Relaxed structures: amorphous SiO2/HfO2 with an oxide layer of 75% Sr and 25% Na

Each slab has the added oxide between SiO2 below and HfO2 above. Learned potentials melted, quenched and relaxed it. DFT then relaxed only its middle, for up to 12 steps.

A slab (Hf24Na2O103Si24Sr6), relaxed in r2SCAN:
159
Lattice="10.5 0 0 0 10.5 0 0 0 29" pbc="T T F"
O 4.412 6.795 5.274
O 7.144 5.593 5.375
O 6.762 8.245 5.413
O 9.366 8.758 5.422
O 7.743 0.365 5.607
O 1.712 7.989 5.604
O 1.966 5.513 5.81
Si 6.051 6.814 5.789
O 9.973 4.476 5.856
Si 2.872 6.86 5.994
Si 7.913 9.271 6.002
O 7.751 3.126 6.152
Si 8.308 4.665 6.178
Si 0.274 8.526 6.242
O 5.55 1.588 6.283
Si 7.18 1.645 6.483
Si 0.908 4.649 6.715
O 0.64 10.018 6.733
O 3.124 0.401 6.834
O 1.903 3.441 7.238
Si 4.538 0.977 7.401
O 5.881 6.712 7.4
O 10.245 7.582 7.441
O 8.402 5.485 7.576
O 3.268 7.054 7.572
Si 1.796 0.036 7.704
O 7.734 9.245 7.651
O 4.245 4.676 7.776
O 7.498 1.3 8.061
O 0.429 5.288 8.148
Si 4.544 6.226 8.159
Si 9.655 6.299 8.226
Si 3.195 3.532 8.25
O 5.365 10.351 8.252
O 4.045 2.17 8.359
O 1.057 1.199 8.598
Si 6.973 10.341 8.61
O 2.264 9.379 8.749
O 4.301 6.304 9.747
O 9.053 6.723 9.656
O 3.001 3.961 9.821
O 7.331 9.931 10.062
Si 0.625 1.156 10.208
O 9.511 1.306 10.222
Si 2.1 9.07 10.342
O 1.292 7.682 10.525
Na 5.162 2.52 10.725
Si 3.574 5.202 10.732
O 1.08 10.219 10.822
Si 8.699 6.671 11.229
O 3.491 9.046 11.219
O 1.277 2.2 11.271
O 7.189 2.386 11.33
Si 8.57 1.696 11.515
O 4.858 4.677 11.622
O 7.459 5.684 11.644
Si 7.446 9.547 11.604
O 2.358 5.688 11.667
O 8.251 8.15 11.765
O 10.092 6.172 11.931
Si 1.15 6.801 11.889
O 5.27 7.18 11.987
O 5.946 9.635 12.15
O 8.355 0.193 12.308
Si 4.654 8.641 12.336
Si 5.929 5.75 12.357
O 9.559 2.534 12.487
Si 0.686 2.282 12.863
O 1.372 7.534 13.268
O 0.918 0.868 13.641
O 1.12 3.587 13.671
O 6.102 5.457 13.899
O 4.251 8.729 13.86
Sr 8.358 4.209 13.963
Sr 9.267 10.121 14.516
Sr 2.214 9.403 14.747
Sr 1.547 5.652 14.922
O 9.353 2.087 15.039
O 7.889 8.149 15.432
Na 1.148 2.262 15.644
Sr 5.49 7.41 15.671
O 7.123 3.204 15.941
Si 8.278 2.068 16.191
O 8.722 5.356 16.174
O 3.007 7.38 16.238
O 0.324 7.67 16.172
O 7.779 0.52 16.301
Sr 4.653 2.685 16.27
O 2.605 4.006 16.358
O 2.921 0.73 16.489
Hf 8.989 7.326 16.75
O 8.92 2.567 17.611
Hf 7.786 4.464 17.714
O 5.964 5.365 17.698
Hf 1.869 7.499 17.77
O 0.719 5.653 17.92
O 5.806 9.254 17.888
O 0.809 9.473 17.908
O 6.216 1.831 18.022
O 1.135 2.239 18.148
Hf 7.298 0.013 18.206
Hf 2.144 4.146 18.219
O 8.661 8.882 18.212
Hf 2.223 0.404 18.266
O 8.514 6.253 18.55
O 3.931 3.453 18.777
O 3.121 5.981 18.803
O 3.046 8.858 18.762
Hf 4.983 5.582 19.428
O 8.867 0.599 19.477
O 3.769 0.682 19.498
Hf 10.027 2.281 19.456
O 8.867 3.978 19.539
Hf 10.105 9.403 19.53
Hf 5.174 2.151 19.639
Hf 10.077 5.636 19.623
Hf 4.786 9.229 19.581
O 0.493 7.518 19.935
O 5.664 7.398 20.026
O 6.209 0.278 20.096
O 0.851 0.49 20.069
O 0.884 3.99 20.053
O 6.085 3.973 20.122
O 4.852 2.2 21.732
O 10.106 2.199 21.708
O 4.851 5.699 21.731
O 10.105 5.698 21.708
O 4.851 9.199 21.732
O 10.105 9.198 21.708
O 2.134 2.192 21.917
O 7.379 2.201 21.916
O 2.133 5.694 21.915
O 7.378 5.699 21.916
O 2.134 9.195 21.918
O 7.376 9.2 21.918
Hf 1.02 0.444 22.196
Hf 6.264 0.45 22.213
Hf 1.02 3.943 22.193
Hf 6.264 3.949 22.214
Hf 1.019 7.444 22.193
Hf 6.264 7.448 22.214
Hf 3.599 2.193 23.315
Hf 8.856 2.198 23.296
Hf 3.598 5.693 23.313
Hf 8.856 5.697 23.296
Hf 3.6 9.193 23.315
Hf 8.855 9.198 23.296
O 2.451 0.443 23.736
O 4.894 0.447 23.688
O 10.147 0.448 23.664
O 7.708 0.451 23.731
O 2.452 3.943 23.731
O 4.895 3.947 23.689
O 10.15 3.945 23.664
O 7.71 3.95 23.732
O 2.451 7.443 23.732
O 4.895 7.445 23.688
O 7.71 7.448 23.73
O 10.149 7.449 23.663

A slab (Hf24Na2O103Si24Sr6), relaxed in r2SCAN:
159
Lattice="10.5 0 0 0 10.5 0 0 0 29" pbc="T T F"
O 4.008 6.889 5.353
O 0.987 2.714 5.491
O 1.86 5.415 5.479
O 1.375 8.033 5.537
O 0.278 0.039 5.684
O 5.607 4.732 5.723
O 6.736 7.254 5.738
Si 2.464 6.873 5.95
O 9.162 8.438 5.891
Si 5.41 6.345 6.047
O 5.872 1.86 6.074
Si 0.933 4.253 6.112
O 9.908 4.815 6.218
Si 0.179 8.973 6.19
Si 1.073 1.298 6.343
O 6.916 9.828 6.337
Si 6.163 3.413 6.54
Si 7.649 8.38 6.529
O 2.594 0.757 6.564
O 7.766 3.491 6.559
Si 6.219 0.589 7.071
Si 8.824 4.387 7.359
O 1.383 4.031 7.642
O 5.21 6.527 7.646
O 2.664 7.051 7.57
O 4.829 0.07 7.767
O 0.377 8.959 7.788
O 0.527 1.597 7.872
Si 3.307 0.58 8.019
O 5.564 3.476 8.041
O 8.032 5.595 8.039
O 7.77 8.082 8.139
O 7.292 1.156 8.183
Si 3.836 6.4 8.497
O 3.392 2.081 8.641
Si 0.557 3.048 8.621
O 9.531 3.603 8.599
O 3.46 4.846 8.619
Si 4.21 3.451 8.905
Si 7.879 6.764 9.047
O 2.446 10.055 8.981
Si 0.992 9.373 9.254
Si 7.583 1.292 9.822
O 9.271 6.736 9.8
O 4.118 7.252 9.838
O 6.641 6.407 10
O 0.963 2.7 10.144
O 0.345 0.004 10.17
O 9.078 1.632 10.309
O 0.843 8.116 10.318
O 7.143 10.326 10.382
O 4.394 3.571 10.516
O 6.843 2.483 10.652
Si 0.088 1.448 10.84
Si 5.395 6.991 10.819
Si 9.977 7.502 10.999
O 8.882 8.654 11.486
O 6.018 8.291 11.556
Si 7.346 9.299 11.611
O 4.826 5.953 11.907
Si 4.493 4.322 11.976
O 8.3 4.457 11.96
Si 7.269 3.185 12.108
Na 3.073 1.698 12.206
O 10.233 6.401 12.153
O 0.461 1.456 12.382
O 5.844 3.754 12.671
O 3.224 3.988 12.851
Si 9.027 5.537 13.003
O 7.256 9.905 13.062
O 7.761 2.127 13.217
Na 1.025 3.704 13.219
O 8.106 6.674 13.63
Sr 9.797 10.233 13.805
O 4.475 1.212 13.871
O 9.748 4.699 14.178
Sr 5.975 7.563 14.222
Hf 6.347 0.888 14.371
Sr 4.18 3.597 15.186
O 8.2 0.258 15.419
O 5.419 5.642 15.408
O 5.7 9.818 15.522
Sr 8.688 2.873 15.592
O 0.962 9.814 15.577
Sr 3.319 0.2 15.795
O 6.312 2.36 15.767
Sr 9.321 6.467 16.002
O 1.962 2.634 16.098
O 7.156 7.539 16.337
Hf 7.258 9.596 16.837
Hf 5.961 6.077 17.192
O 0.758 7.357 17.308
O 9.168 8.811 17.343
O 7.358 4.331 17.35
O 9.938 4.261 17.364
O 4.581 7.575 17.371
Hf 0.574 9.602 17.435
O 4.623 1.296 17.567
O 4.748 4.267 17.621
O 10.423 1.154 17.669
Hf 1.007 2.987 17.732
O 7.529 0.96 17.869
Hf 6.206 2.619 17.889
O 2.44 10.034 18.236
O 1.877 4.979 18.277
Si 1.145 6.431 18.569
O 7.781 6.316 18.845
O 7.053 9.062 18.843
Hf 8.725 4.513 19.016
O 2.448 2.636 19.109
Hf 3.623 0.933 19.191
Hf 9.017 1.208 19.214
Hf 3.998 8.027 19.155
Hf 8.613 8.1 19.242
Hf 3.66 4.378 19.251
O 7.659 2.854 19.412
O 2.23 7.246 19.392
O 10.309 6.223 19.542
O 10.188 2.863 19.648
O 9.978 9.809 19.629
O 4.939 2.756 19.709
O 4.824 6.182 19.652
O 4.722 9.821 19.761
O 3.724 1.04 21.346
O 8.975 1.044 21.335
O 3.724 4.54 21.346
O 8.978 4.546 21.332
O 3.72 8.047 21.347
O 8.974 8.054 21.332
O 1.006 1.045 21.538
O 6.252 1.042 21.54
O 1.007 4.542 21.534
O 6.252 4.545 21.533
O 1.004 8.046 21.539
O 6.25 8.045 21.534
Hf 5.139 2.793 21.827
Hf 10.392 2.792 21.817
Hf 5.138 6.294 21.827
Hf 10.393 6.294 21.816
Hf 5.136 9.793 21.83
Hf 10.39 9.796 21.82
Hf 2.476 1.041 22.932
Hf 7.73 1.042 22.923
Hf 2.475 4.539 22.93
Hf 7.729 4.545 22.917
Hf 2.474 8.043 22.933
Hf 7.727 8.045 22.919
O 3.772 2.789 23.303
O 6.583 2.797 23.348
O 9.023 2.795 23.288
O 1.33 6.291 23.348
O 3.773 6.292 23.303
O 6.584 6.295 23.346
O 9.025 6.297 23.285
O 3.772 9.792 23.308
O 9.023 9.796 23.295
O 1.328 2.794 23.354
O 1.328 9.794 23.354
O 6.582 9.791 23.352

A slab (Hf24Na2O103Si24Sr6), relaxed in r2SCAN:
159
Lattice="10.5 0 0 0 10.5 0 0 0 29" pbc="T T F"
O 7.545 0.778 5.258
O 10.329 0.141 5.374
O 1.851 8.677 5.485
O 4.796 1.503 5.601
O 2.401 5.958 5.703
O 2.276 0.732 5.751
O 6.737 3.185 5.77
Si 8.825 0.057 5.986
Si 6.364 1.635 6.015
O 4.416 7.71 5.987
O 8.548 8.969 5.981
Si 2.773 7.508 6.139
Si 1.202 10.078 6.079
O 6.147 5.694 6.181
O 2.776 3.269 6.261
Si 3.366 1.736 6.368
O 0.393 4.509 6.718
Si 2.027 4.667 6.671
Si 6.69 4.343 6.882
O 9.346 6.672 6.922
Si 5.548 6.995 6.943
Si 8.456 7.984 7.247
O 8.212 4.478 7.425
O 8.913 0.657 7.518
Si 9.656 5.201 7.533
O 6.854 7.806 7.455
O 6.475 1.238 7.597
O 2.497 7.604 7.738
O 0.888 9.844 7.669
O 3.584 1.217 7.884
O 5.593 3.934 8.024
O 2.55 5.073 8.159
O 4.798 6.534 8.303
Si 7.773 1.135 8.58
Si 3.217 6.475 8.649
O 9.142 8.653 8.551
Si 0.05 9.358 8.972
O 5.117 9.636 9.044
O 10.115 5.268 9.081
Si 4.248 0.423 9.172
O 8.248 2.566 9.218
Si 5.202 3.333 9.517
O 5.11 1.736 9.795
O 0.253 0.212 9.919
O 7.621 0.217 9.905
O 0.797 8.239 9.869
O 3.762 3.844 10.031
O 2.942 10.402 10.081
O 2.857 6.704 10.217
O 6.406 3.921 10.495
Si 7.879 3.236 10.643
O 1.201 4.028 10.569
Si 10.405 4.918 10.591
Si 1.614 0.446 10.835
Si 1.497 7.284 10.953
Sr 5.587 8.468 10.988
Si 2.588 3.458 11.102
O 9.044 4.242 11.192
O 2.135 1.922 11.254
O 0.336 6.229 11.407
Si 7.414 0.489 11.55
O 7.756 2.108 11.794
O 5.952 0.187 12.078
O 7.619 7.743 12.091
O 2.042 7.941 12.318
O 1.236 10.334 12.285
O 8.558 10.215 12.362
O 3.205 3.959 12.501
Si 8.432 8.701 13.085
Sr 5.266 2.467 13.222
O 10.092 8.411 13.235
Si 1.099 8.978 13.214
O 0.961 3.826 13.86
Sr 9.174 4.533 13.851
Na 1.137 1.414 13.962
Si 2.531 3.916 14.074
O 6.717 4.5 14.351
O 7.724 8.799 14.514
O 3.199 2.493 14.609
O 1.756 9.363 14.611
O 3.231 5.121 14.843
Sr 6.584 6.857 15.352
O 5.733 1.956 15.523
O 8.934 6.129 15.543
O 8.621 2.63 15.618
Sr 7.375 0.128 15.971
Hf 6.79 3.514 16.028
O 1.177 1.644 16.144
O 1.569 6.892 16.096
O 4.159 7.532 16.333
Hf 2.548 8.683 16.333
Hf 3.214 1.965 16.685
Hf 3.389 5.678 16.77
Hf 10.327 6.181 16.828
Hf 10.073 2.286 16.997
O 3.167 10.499 17.103
O 2.749 3.807 17.242
O 5.288 4.825 17.221
O 10.442 4.299 17.329
O 9.116 0.563 17.61
O 6.104 9.792 17.715
O 7.575 3.942 17.842
O 1.517 8.825 18.052
O 4.765 2.093 18.233
O 2.191 5.917 18.421
O 9.336 6.502 18.52
O 1.896 1.956 18.637
Hf 2.049 0.028 19.032
O 9.718 2.612 19.063
Hf 5.802 3.698 19.145
Hf 5.619 0.375 19.176
Hf 2.102 4.02 19.229
Hf 8.998 4.534 19.212
O 6.979 1.978 19.508
Hf 8.877 0.867 19.559
Na 7.326 7.795 19.741
O 3.94 4.381 19.879
Sr 0.823 7.371 19.86
O 3.785 10.268 19.949
O 0.398 4.848 20.049
O 7.2 4.957 20.048
O 7.384 10.046 20.039
O 0.225 10.338 19.967
O 9.064 3.435 21.649
O 2.053 8.684 21.646
O 5.562 8.683 21.646
O 9.072 8.685 21.646
O 2.06 3.433 21.654
O 5.561 3.433 21.651
O 2.06 0.712 21.84
O 5.561 0.708 21.842
O 9.063 0.711 21.837
O 2.059 5.959 21.842
O 5.56 5.958 21.843
O 9.061 5.961 21.838
Hf 0.309 4.842 22.134
Hf 3.808 4.844 22.136
Hf 7.311 4.845 22.133
Hf 0.311 10.092 22.131
Hf 3.808 10.097 22.129
Hf 7.314 10.096 22.128
Hf 2.06 2.178 23.235
Hf 5.562 2.18 23.233
Hf 9.063 2.178 23.231
Hf 2.058 7.431 23.23
Hf 5.561 7.43 23.23
Hf 9.063 7.43 23.229
O 0.307 3.47 23.607
O 3.811 3.473 23.609
O 7.313 3.472 23.604
O 0.312 8.722 23.609
O 3.807 8.724 23.597
O 7.314 8.723 23.598
O 0.311 1.027 23.659
O 3.811 1.031 23.657
O 7.312 1.031 23.656
O 0.308 6.279 23.658
O 3.809 6.284 23.658
O 7.311 6.283 23.656

A slab (Hf24Na2O103Si24Sr6), relaxed in r2SCAN:
159
Lattice="10.5 0 0 0 10.5 0 0 0 29" pbc="T T F"
O 3.939 5.173 5.408
O 6.318 6.711 5.385
O 1.421 1.264 5.639
O 8.316 8.392 5.563
O 9.181 1.003 5.705
O 1.202 4.577 5.703
O 3.978 0.631 5.839
O 0.269 9.429 5.839
O 8.992 4.563 5.901
O 10.44 6.802 5.911
O 5.67 9.144 5.871
O 6.534 1.057 6.064
Si 5.37 5.598 6.076
Si 6.825 8.054 6.146
Si 0.126 0.5 6.222
O 6.305 4.277 6.233
Si 2.709 4.539 6.295
Si 9.786 8.22 6.269
Si 10.389 5.257 6.384
Si 5.329 0.082 6.514
Si 2.78 1.459 6.508
O 3.137 3.019 6.593
Si 7.97 1.132 6.786
Si 7.769 4.099 6.891
O 8.038 2.604 7.421
O 4.993 6.322 7.477
O 2.613 5.385 7.679
O 0.086 0.824 7.834
O 7.034 8.044 7.775
O 9.595 8.329 7.885
O 8.042 10.459 7.898
O 2.591 0.856 8.009
O 10.423 5.112 8.018
O 5.168 0.045 8.137
O 7.86 4.992 8.241
Si 3.793 6.082 8.52
Si 8.206 8.943 8.464
Si 1.27 0.757 8.935
Na 1.576 3.823 9.02
Si 9.235 4.966 9.11
O 3.613 7.49 9.298
O 4.206 2.289 9.369
Si 4.781 0.774 9.544
O 4.407 4.973 9.496
O 1.157 9.886 9.831
O 0.963 1.956 9.942
O 9.574 3.646 9.972
O 9.222 6.3 9.996
O 7.911 9.046 10.01
O 3.788 10.132 10.148
Si 4.159 3.631 10.375
Si 3.95 8.562 10.525
O 5.921 0.958 10.69
Si 10.239 2.462 10.945
O 2.698 3.763 10.939
O 5.482 8.44 11.141
O 9.175 1.259 11.205
O 5.426 3.446 11.359
O 0.034 8.015 11.433
Si 7.098 8.774 11.386
Si 1.192 9.195 11.357
Si 9.316 6.882 11.546
O 2.64 8.287 11.472
Si 5.76 1.981 11.998
O 7.845 7.462 11.966
Sr 1.66 5.581 12.062
O 0.355 3.037 12.277
O 7.471 10.002 12.382
O 9.746 5.688 12.46
Si 8.358 0.883 12.601
O 1.176 10.207 12.565
O 7.232 2.114 12.704
O 4.686 1.603 13.108
Sr 2.28 1.779 13.434
O 3.551 5.232 13.357
O 9.199 0.982 13.931
Sr 9.268 3.886 13.938
O 1.151 5.005 14.525
Si 2.83 5.212 14.755
O 9.729 7.5 14.886
Na 3.63 8.807 14.944
Sr 0.113 9.789 15.01
Sr 5.543 2.869 15.272
O 2.461 0.185 15.441
O 2.73 6.723 15.451
O 3.28 3.921 15.62
O 7.571 4.183 15.66
Hf 0.497 6.454 15.84
Sr 7.915 7.483 16.598
O 1.097 8.124 16.921
O 9.597 5.459 17.075
O 6.611 9.515 17.103
O 9.341 9.38 17.2
O 6.899 1.978 17.265
O 9.436 1.993 17.313
O 4.248 2.077 17.272
O 1.692 2.173 17.319
O 3.859 8.994 17.335
Hf 2.891 0.461 17.35
Hf 8.223 3.659 17.442
O 1.64 5.459 17.42
O 4.197 5.574 17.496
Hf 2.881 3.789 17.733
Hf 2.866 7.207 17.735
Hf 8.04 0.325 17.796
O 6.536 7.261 18.548
O 1.346 0.063 18.614
O 6.666 4.047 18.653
Hf 5.465 9.095 18.745
Hf 0.31 1.989 18.837
Hf 0.116 8.868 18.772
Hf 5.518 2.022 18.876
Hf 0.206 5.519 18.939
Hf 5.503 5.661 18.972
O 4.155 0.358 19.209
O 1.403 3.761 19.204
O 1.469 7.27 19.218
O 6.676 0.303 19.285
O 9.374 3.814 19.265
O 9.415 7.243 19.284
O 9.408 0.301 19.366
O 4.178 3.7 19.351
O 4.148 7.358 19.379
O 0.045 2.032 20.988
O 5.295 2.033 20.99
O 0.045 5.542 20.986
O 5.296 5.538 20.99
O 0.047 9.039 20.987
O 5.296 9.039 20.99
O 2.768 2.042 21.184
O 8.017 2.043 21.184
O 2.768 5.542 21.185
O 8.017 5.542 21.182
O 2.768 9.041 21.183
O 8.019 9.04 21.183
Hf 3.884 0.291 21.473
Hf 9.134 0.292 21.471
Hf 3.882 3.792 21.476
Hf 9.131 3.793 21.473
Hf 3.883 7.293 21.473
Hf 9.134 7.292 21.471
Hf 1.297 2.039 22.572
Hf 6.548 2.039 22.574
Hf 1.297 5.541 22.572
Hf 6.548 5.541 22.574
Hf 1.297 9.04 22.572
Hf 6.549 9.04 22.573
O 0.004 0.291 22.944
O 5.255 0.292 22.946
O 0.005 3.793 22.942
O 5.255 3.791 22.948
O 0.004 7.293 22.944
O 5.255 7.295 22.946
O 2.445 0.291 22.997
O 7.696 0.29 22.996
O 2.445 3.791 23
O 7.696 3.792 23
O 2.445 7.29 22.998
O 7.697 7.289 22.998

A slab (Hf24Na2O103Si24Sr6), relaxed in r2SCAN:
159
Lattice="10.5 0 0 0 10.5 0 0 0 29" pbc="T T F"
O 1.486 5.811 5.197
O 1.448 0.438 5.49
O 2.027 2.975 5.453
O 0.643 8.482 5.553
O 9.312 0.175 5.871
O 3.98 1.221 5.868
O 10.128 4.132 5.949
Si 1.259 4.335 5.91
O 6.756 0.891 6.033
Si 1.515 7.2 6.106
O 5.111 9.277 6.114
Si 0.287 9.986 6.112
Si 2.407 1.551 6.186
O 3.102 7.544 6.319
Si 5.26 0.381 6.439
Si 8.188 0.898 6.846
Si 4.492 8.036 6.997
O 7.865 5.227 7.126
O 8.543 2.497 7.172
Si 9.067 4.085 7.205
O 5.612 6.841 7.193
O 1.867 4.511 7.413
O 0.76 6.857 7.512
O 0.387 9.993 7.736
O 2.063 1.444 7.817
O 5.217 0.581 8.039
Si 6.961 6.324 7.992
O 8.077 10.421 8.191
Si 0.943 5.465 8.333
O 7.754 7.709 8.425
O 10.018 4.666 8.456
O 4.125 8.691 8.454
Si 0.948 0.635 8.737
Si 7.754 9.164 9.132
Si 4.861 9.972 9.147
O 10.347 1.671 9.284
O 6.259 5.517 9.251
O 1.368 5.742 9.841
O 6.285 9.429 9.808
O 1.659 10.256 9.961
O 4.201 0.477 10.211
O 5.225 3.224 10.333
O 8.902 9.242 10.272
Si 5.513 4.845 10.55
Si 9.994 2.463 10.668
O 8.414 3.016 10.658
O 9.935 6.863 10.848
Si 4.306 1.979 10.942
O 0.459 3.748 10.884
O 4.189 5.661 11.103
Si 0.293 5.42 11.157
O 2.851 8.002 11.278
Si 2.008 9.427 11.341
O 2.919 2.512 11.397
Si 9.683 8.33 11.396
O 6.693 4.927 11.691
O 10.089 1.485 11.93
Si 8.057 4.022 11.943
O 0.552 8.998 11.929
Si 3.066 6.517 12.011
O 9.361 4.965 12.216
Sr 7.821 0.756 12.296
O 5.119 1.343 12.33
O 1.524 5.803 12.296
O 2.732 10.335 12.497
O 8.669 8.527 12.659
Sr 1.366 2.715 13.088
O 7.647 3.1 13.205
Si 3.927 0.61 13.32
O 3.553 6.602 13.567
O 3.41 1.814 14.217
O 4.751 9.96 14.163
Si 8.509 8.585 14.283
O 7.32 9.751 14.34
Sr 5.562 3.054 14.511
Na 8.53 4.911 14.485
O 0.052 4.064 14.804
Sr 1.126 6.56 14.841
O 8.104 7.161 14.832
Sr 5.644 6.961 14.935
O 9.852 9.219 14.947
Si 5.968 10.101 15.289
O 6.124 1.115 15.803
O 6.666 4.773 15.944
O 9.489 1.517 16.112
O 5.853 8.91 16.343
O 1.5 1.469 16.436
Hf 0.167 3.134 16.442
Hf 0.004 10.32 16.459
O 1.386 8.664 16.585
O 1.56 4.846 16.76
Sr 7.58 1.529 17.685
Hf 7.355 5.056 17.744
O 9.124 3.67 17.81
Na 7.311 8.303 17.95
O 9.056 9.952 17.856
O 8.752 6.522 18.006
O 3.662 3.141 18.137
O 3.575 10.173 18.127
Hf 2.496 1.427 18.186
O 3.065 6.74 18.344
O 5.9 6.224 18.373
Hf 2.172 8.614 18.358
Hf 2.289 4.776 18.53
O 1.026 0.043 18.643
O 1.093 2.876 18.733
O 6.519 3.573 18.809
O 5.902 1.198 19.509
O 0.561 8.203 19.459
O 0.65 5.195 19.633
Hf 4.926 2.989 19.734
Hf 9.879 3.408 19.713
Hf 9.697 6.706 19.688
Hf 4.653 6.863 19.7
O 5.84 8.516 19.674
Hf 9.847 10.009 19.686
Hf 4.777 10.123 19.798
O 9.099 1.478 20.032
O 3.371 1.438 20.195
O 3.794 4.892 20.155
O 3.332 8.52 20.236
O 8.627 4.94 20.253
O 8.654 8.445 20.251
O 4.646 3.199 21.865
O 9.89 3.203 21.859
O 4.646 6.691 21.87
O 9.893 6.7 21.86
O 4.642 10.196 21.867
O 9.888 10.206 21.855
O 2.115 3.191 22.053
O 7.363 3.208 22.064
O 2.119 6.69 22.058
O 7.364 6.703 22.062
O 2.115 10.191 22.051
O 7.361 10.206 22.059
Hf 3.231 1.443 22.345
Hf 8.477 1.455 22.344
Hf 3.233 4.939 22.348
Hf 8.479 4.955 22.348
Hf 3.231 8.442 22.35
Hf 8.476 8.455 22.342
Hf 0.643 3.191 23.443
Hf 0.644 6.692 23.444
Hf 0.641 10.194 23.439
Hf 5.892 3.201 23.455
Hf 5.894 6.698 23.457
Hf 5.893 10.201 23.453
O 4.598 1.45 23.822
O 9.849 1.451 23.816
O 4.596 4.943 23.83
O 9.847 4.949 23.821
O 4.595 8.448 23.829
O 9.846 8.455 23.814
O 1.791 1.44 23.866
O 7.041 1.452 23.875
O 1.788 4.938 23.867
O 7.041 4.955 23.881
O 1.786 8.441 23.867
O 7.038 8.452 23.872

A slab (Hf24Na2O103Si24Sr6), relaxed in r2SCAN:
159
Lattice="10.5 0 0 0 10.5 0 0 0 29" pbc="T T F"
O 3.78 10.468 5.21
O 1.109 0.936 5.288
O 9.047 0.356 5.499
O 6.567 9.819 5.468
O 8.426 7.992 5.627
Si 2.573 0.771 5.969
Si 8.095 9.594 6.001
Si 10.237 1.318 6.123
O 10.096 2.97 6.134
O 6.473 6.124 6.125
Si 5.128 10.182 6.134
O 3.135 2.263 6.308
O 8.878 5.301 6.372
Si 7.968 6.648 6.482
O 5.051 3.951 6.653
O 5.435 1.147 6.816
O 4.681 8.892 7.019
Si 4.541 2.48 7.104
Si 9.962 4.317 7.096
Si 5.628 5.337 7.276
O 0.673 5.413 7.375
O 2.347 10.496 7.405
O 8.275 9.634 7.613
O 10.433 0.871 7.678
O 2.32 7.533 7.794
O 4.578 6.407 7.884
Si 3.906 7.888 8.033
O 7.896 7.128 8.052
Si 0.96 6.769 8.269
O 10.276 7.886 8.257
Si 1.273 0.52 8.509
O 9.624 3.639 8.543
O 6.603 4.826 8.475
Si 8.754 8.41 8.565
O 4.354 2.448 8.71
O 1.761 2.027 8.915
O 4.173 8.434 9.531
Si 3.08 2.486 9.723
O 1.238 6.225 9.776
O 1.272 10.249 9.944
Si 6.773 5.334 10.03
Si 9.114 3.748 10.052
O 8.607 8.605 10.133
O 6.207 6.844 10.221
O 2.694 3.917 10.349
O 8.385 5.195 10.29
O 8.16 2.469 10.358
Si 4.747 7.392 10.639
O 3.734 6.155 10.712
Si 2.281 5.425 10.788
O 3.319 1.307 10.853
O 10.306 3.73 11.14
O 6.061 4.44 11.161
Si 1.988 0.426 11.347
Na 1.097 8.164 11.284
O 7.79 0.066 11.483
Si 7.872 1.636 11.734
Si 8.399 9.066 11.704
O 1.071 1.604 11.954
O 4.686 8.07 12.091
O 1.711 5.742 12.226
Si 0.046 2.731 12.434
O 2.213 9.797 12.409
O 6.568 2.251 12.471
O 7.247 8.217 12.48
O 9.758 8.807 12.505
O 9.162 1.858 12.708
Si 6.353 3.925 12.725
Na 4.537 1.294 12.975
Sr 9.835 5.821 13.121
Si 5.797 8.556 13.224
O 7.747 4.443 13.324
O 5.026 4.11 13.586
O 0.245 3.615 13.708
Sr 3.717 6.091 13.713
O 5.752 10.08 13.676
Sr 0.647 9.717 14.447
O 5.567 7.606 14.497
O 1.05 6.939 14.794
Sr 8.775 2.801 15.046
O 1.501 1.279 15.288
Sr 6.94 9.507 15.725
O 9.037 0.432 15.893
O 2.245 3.901 15.888
O 9.894 4.666 16.12
Hf 1.162 5.609 16.156
Si 1.764 2.392 16.354
Sr 4.348 4.172 17.411
O 2.822 6.293 17.367
O 2.933 2.01 17.474
O 0.536 2.523 17.53
O 5.633 2.066 17.735
O 8.427 2.536 17.704
Hf 9.38 0.554 17.834
O 5.546 6.249 17.775
O 8.202 9.219 17.785
O 0.215 9.343 17.824
O 5.519 9.44 17.761
O 3.015 9.458 17.808
O 8.308 6.031 17.898
O 0.333 6.088 17.981
Hf 9.433 4.276 18.122
Hf 4.261 0.602 18.25
Hf 4.187 7.719 18.151
Hf 9.4 7.684 18.412
Hf 6.878 2.464 19.283
O 2.706 4.162 19.255
Hf 6.77 5.904 19.345
Hf 1.595 9.477 19.323
O 7.963 0.655 19.36
Hf 1.651 2.422 19.367
Hf 1.759 5.906 19.412
Hf 6.85 9.41 19.393
O 7.984 4.199 19.549
O 2.786 7.647 19.617
O 0.248 0.747 19.651
O 2.8 0.728 19.678
O 0.218 4.126 19.759
O 5.536 4.175 19.751
O 7.98 7.696 19.801
O 5.425 7.761 19.823
O 5.476 0.605 19.865
O 0.264 7.749 19.881
O 1.373 2.44 21.468
O 6.626 2.441 21.474
O 1.376 5.936 21.467
O 6.625 5.942 21.475
O 1.375 9.437 21.468
O 6.628 9.437 21.473
O 4.1 2.443 21.671
O 9.346 2.441 21.662
O 4.099 5.944 21.669
O 9.348 5.944 21.661
O 4.098 9.445 21.67
O 9.35 9.441 21.663
Hf 10.463 4.192 21.948
Hf 10.464 7.692 21.949
Hf 5.214 0.693 21.962
Hf 10.463 0.693 21.95
Hf 5.215 4.195 21.959
Hf 5.212 7.695 21.961
Hf 2.627 2.442 23.055
Hf 7.88 2.44 23.056
Hf 2.626 5.94 23.055
Hf 7.882 5.942 23.056
Hf 2.625 9.441 23.056
Hf 7.882 9.439 23.056
O 1.334 0.692 23.424
O 6.588 0.691 23.431
O 1.333 4.192 23.423
O 6.587 4.194 23.431
O 1.333 7.692 23.424
O 6.586 7.697 23.431
O 3.774 0.693 23.485
O 9.029 0.691 23.478
O 3.775 4.192 23.483
O 9.027 4.192 23.475
O 3.772 7.692 23.484
O 9.03 7.69 23.479
